Relaxed point defects in AsP2B3 (Imm2)

Each is one defect in a periodic cell, named by the atoms that it adds and removes. Nearby atoms may have rearranged, and its site needn't be the most stable one. Unless it was free, the lattice is the bulk crystal's, which may come from another functional.

One interstitial H atom (As9B27HP18, charge +1), loosely relaxed in r2SCAN:
55
Lattice="9.7925 0 0 0 9.7932 0 4.8963 4.8966 6.9282" pbc="T T T"
B 3.056 8.201 0.998
B 3.198 1.668 1.103
B 6.593 1.673 1.11
B 3.188 4.931 1.094
B 6.592 4.936 1.109
B 6.648 8.207 1.113
B 9.798 1.678 1.229
B 9.796 4.941 1.225
B 9.811 8.204 1.22
H 4.102 7.569 1.326
P 1.646 1.665 2.293
As 4.897 1.696 2.298
P 8.16 1.666 2.295
P 1.644 4.924 2.293
P 8.161 4.927 2.295
As 4.898 4.955 2.295
P 1.636 8.186 2.309
P 8.202 8.188 2.305
As 5.106 8.231 2.468
B 8.096 3.302 3.407
B 11.482 3.3 3.415
B 8.118 6.558 3.418
B 11.503 6.556 3.416
B 8.109 9.831 3.405
B 11.488 9.835 3.414
B 4.887 3.33 3.532
B 4.932 6.555 3.585
B 4.871 9.898 3.559
P 6.534 3.302 4.587
As 9.792 3.304 4.611
P 13.045 3.307 4.604
P 6.577 6.544 4.629
P 3.268 6.566 4.615
As 9.815 6.562 4.621
P 6.556 9.808 4.598
As 9.801 9.822 4.614
P 13.035 9.835 4.621
B 6.591 4.922 5.729
B 12.998 4.937 5.724
B 6.592 8.189 5.733
B 12.995 8.203 5.726
B 6.535 11.464 5.689
B 12.974 11.478 5.722
B 9.789 11.47 5.836
B 9.811 4.931 5.851
B 9.804 8.2 5.851
P 8.104 11.4 6.832
As 4.903 4.94 6.927
P 8.164 4.94 6.898
P 11.45 4.935 6.92
As 4.901 8.199 6.926
P 8.162 8.187 6.913
P 11.444 8.195 6.919
P 11.427 11.46 6.925
As 14.67 11.461 6.921

One interstitial H atom (As9B27HP18, charge -1), loosely relaxed in r2SCAN:
55
Lattice="9.7925 0 0 0 9.7932 0 4.8963 4.8966 6.9282" pbc="T T T"
As 9.794 0.01 0.007
P 3.269 3.255 0.002
As 9.801 3.271 0.014
As 0.01 6.532 0.01
B 3.203 1.622 1.115
B 6.591 1.587 1.09
B 3.206 4.899 1.119
B 6.593 4.93 1.09
B 3.203 8.158 1.112
B 6.59 8.161 1.113
B 9.8 1.636 1.249
B 9.811 4.922 1.243
B 9.797 8.174 1.239
P 1.655 4.885 2.315
As 4.907 4.894 2.322
P 8.165 4.942 2.257
P 1.649 8.156 2.307
As 4.902 8.162 2.319
P 8.156 8.162 2.308
P 1.651 11.424 2.311
As 4.9 11.422 2.324
P 8.154 11.38 2.277
H 6.696 3.34 2.464
B 7.718 3.273 3.155
B 11.481 3.263 3.441
B 8.103 6.538 3.411
B 11.488 6.527 3.428
B 8.104 9.793 3.421
B 11.485 9.794 3.431
B 4.901 6.534 3.549
B 4.859 3.266 3.577
B 4.899 9.798 3.556
As 9.763 3.245 4.593
P 3.263 6.522 4.617
P 6.548 6.517 4.612
As 9.797 6.515 4.627
P 6.547 9.788 4.623
As 9.796 9.798 4.635
P 13.054 9.789 4.619
P 6.489 13.036 4.647
P 13.024 13.048 4.617
B 6.585 4.887 5.741
B 12.987 4.893 5.73
B 6.595 8.157 5.738
B 12.995 8.163 5.73
B 12.988 11.432 5.732
B 9.801 4.872 5.842
B 6.592 11.43 5.752
B 9.806 8.16 5.856
B 9.809 11.445 5.859
P 11.45 8.154 6.925
P 8.169 11.419 6.925
P 11.433 11.43 6.907
P 8.163 14.675 6.917
P 11.431 14.674 6.912

One interstitial H atom (As24B72HP48, atomic moments summing to 0.6 μB), loosely relaxed in r2SCAN:
145
Lattice="-9.7925 0 -9.2376 -9.7925 0 9.2376 0 9.7932 -9.2376" pbc="T T T"
B -8.098 9.792 -15.053
P -6.539 9.791 -13.861
As -9.793 6.531 -13.848
B -12.998 8.162 -12.746
B -6.59 8.161 -12.743
B -9.792 4.9 -12.615
B -9.792 8.161 -12.616
P -8.15 4.9 -11.55
P -11.439 8.162 -11.553
P -8.149 8.162 -11.551
P -11.436 4.9 -11.549
As -14.69 8.16 -11.536
As -4.899 8.163 -11.54
B -11.487 3.268 -10.433
B -8.098 3.266 -10.434
B -11.489 6.532 -10.431
B -8.098 6.53 -10.433
B -11.489 9.791 -10.432
B -14.692 6.527 -10.307
B -4.897 6.528 -10.309
As -9.8 0.004 -9.224
P -13.045 3.269 -9.241
As -9.795 3.266 -9.231
P -6.538 3.262 -9.244
P -13.049 6.53 -9.24
As -9.793 6.531 -9.229
P -6.538 6.528 -9.242
B -12.991 4.898 -8.122
B -6.588 4.892 -8.13
B -16.383 8.162 -8.121
B -12.993 8.161 -8.126
B -6.587 8.162 -8.128
B -3.202 8.162 -8.123
B -9.796 1.635 -7.996
B -9.795 4.893 -8.002
B -9.789 8.161 -7.994
P -11.437 1.635 -6.93
P -8.151 1.63 -6.932
As -14.688 4.9 -6.922
P -11.434 4.897 -6.929
P -8.153 4.882 -6.945
As -4.893 4.891 -6.927
P -17.944 8.162 -6.931
As -14.688 8.162 -6.921
P -11.434 8.162 -6.93
P -8.14 8.161 -6.932
As -4.896 8.164 -6.92
P -1.645 8.162 -6.928
B -11.484 0.001 -5.812
B -11.486 3.265 -5.811
B -8.099 3.258 -5.816
B -17.891 6.531 -5.814
B -11.482 6.53 -5.811
B -8.094 6.502 -5.831
B -1.694 6.528 -5.811
B -14.687 3.268 -5.69
B -4.894 3.261 -5.69
B -14.687 6.53 -5.689
B -4.883 6.518 -5.697
B -14.688 9.791 -5.69
P -6.523 6.473 -4.651
P -13.042 0.004 -4.622
As -9.792 0 -4.61
P -16.332 3.276 -4.625
P -13.046 3.267 -4.621
As -9.792 3.263 -4.61
P -6.539 3.256 -4.624
P -3.254 3.265 -4.621
P -16.332 6.532 -4.623
P -13.046 6.53 -4.621
As -9.788 6.523 -4.603
P -3.252 6.528 -4.621
H -7.801 8.179 -4.353
B -6.749 8.16 -3.618
B -12.993 1.633 -3.505
B -6.59 1.626 -3.506
B -3.2 1.632 -3.506
B -16.377 1.652 -3.503
B -16.383 4.903 -3.506
B -12.994 4.898 -3.505
B -6.585 4.878 -3.502
B -3.2 4.896 -3.504
B -13 8.161 -3.505
B -9.792 1.629 -3.378
B -9.794 4.89 -3.375
B -9.818 8.16 -3.356
P -17.943 1.636 -2.312
As -14.688 1.635 -2.302
P -11.435 1.631 -2.313
P -8.149 1.631 -2.313
As -4.896 1.635 -2.304
P -1.646 1.637 -2.311
As -14.689 4.898 -2.302
P -11.439 4.894 -2.31
P -8.151 4.895 -2.311
As -4.895 4.897 -2.302
P -11.457 8.161 -2.302
P -8.192 8.16 -2.258
B -17.895 0.007 -1.18
B -8.098 -0.001 -1.195
B -1.699 0.004 -1.192
B -11.487 3.262 -1.196
B -8.098 3.263 -1.196
B -11.493 6.525 -1.191
B -8.102 6.52 -1.177
B -14.694 0 -1.072
B -4.896 0.002 -1.072
B -14.687 3.263 -1.071
B -4.894 3.266 -1.071
P -16.333 0.001 0
P -13.05 0.001 -0.005
As -9.794 0.001 0.007
P -6.538 0.003 -0.005
P -3.257 0.004 -0.001
P -13.046 3.263 -0.004
As -9.795 3.266 0.006
P -6.538 3.27 -0.007
P -13.05 6.528 0
As -9.8 6.527 0.015
P -6.539 6.529 0.002
B -16.381 1.631 1.116
B -12.993 1.631 1.115
B -6.589 1.638 1.107
B -3.199 1.638 1.111
B -12.993 4.892 1.111
B -6.589 4.897 1.116
B -9.796 1.635 1.235
B -9.797 4.894 1.243
B -9.795 8.161 1.242
As -14.688 1.631 2.317
P -11.435 1.634 2.308
As -4.894 1.643 2.309
P -8.154 1.651 2.292
P -11.439 4.896 2.309
P -8.152 4.902 2.306
B -11.483 0 3.426
B -8.094 0.027 3.405
B -11.486 3.265 3.426
B -8.1 3.272 3.422
B -4.88 0.013 3.54
P -13.047 0.001 4.615
As -9.79 0.007 4.635
P -6.521 0.061 4.584
As -9.792 3.271 4.629
B -9.794 1.638 5.861
